Relaxed crystal structures

Ag2PdCl4 (Cmce), relaxed in r2SCAN:
{"group": "Cmce", "cell": {"a": 10.106, "b": 8.072, "c": 8.105}, "sites": [["Ag", "8e", 0.25, 0.2247, 0.25], ["Pd", "4a", 0, 0, 0], ["Cl", "8d", 0.2296, 0, 0], ["Cl", "8f", 0, 0.1956, 0.7908]]}

Cs2PdCl6 (Fm-3m), relaxed in r2SCAN:
{"group": "Fm-3m", "cell": {"a": 10.318}, "sites": [["Cs", "8c", 0.25, 0.25, 0.25], ["Pd", "4a", 0, 0, 0], ["Cl", "24e", 0.2266, 0, 0]]}

CsAgPdCl6 (F-43m), relaxed in r2SCAN:
{"group": "F-43m", "cell": {"a": 10.006}, "sites": [["Cs", "4c", 0.25, 0.25, 0.25], ["Pd", "4a", 0, 0, 0], ["Ag", "4b", 0.5, 0.5, 0.5], ["Cl", "24f", 0.2367, 0, 0]]}

Ag2PdBr3Cl3 (P31m), relaxed in r2SCAN:
{"group": "P31m", "cell": {"a": 6.444, "c": 5.962}, "sites": [["Pd", "1a", 0, 0, 0], ["Ag", "2b", "1/3", "2/3", 0.4716], ["Cl", "3c", 0.3082, 0, 0.23], ["Br", "3c", 0.6788, 0, 0.7635]]}

Ag2PdCl6 (Pnnm), relaxed in r2SCAN:
{"group": "Pnnm", "cell": {"a": 6.113, "b": 5.955, "c": 11.386}, "sites": [["Pd", "2a", 0, 0, 0], ["Ag", "4e", 0, 0, 0.3415], ["Cl", "4g", 0.3021, 0.2527, 0], ["Cl", "8h", 0.3317, 0.2902, 0.3491]]}

Ag2PdBr2Cl4 (Pnnm), relaxed in r2SCAN:
{"group": "Pnnm", "cell": {"a": 6.353, "b": 6.124, "c": 11.441}, "sites": [["Pd", "2a", 0, 0, 0], ["Ag", "4e", 0, 0, 0.3348], ["Br", "4g", 0.3169, 0.2536, 0], ["Cl", "8h", 0.3421, 0.2921, 0.3505]]}
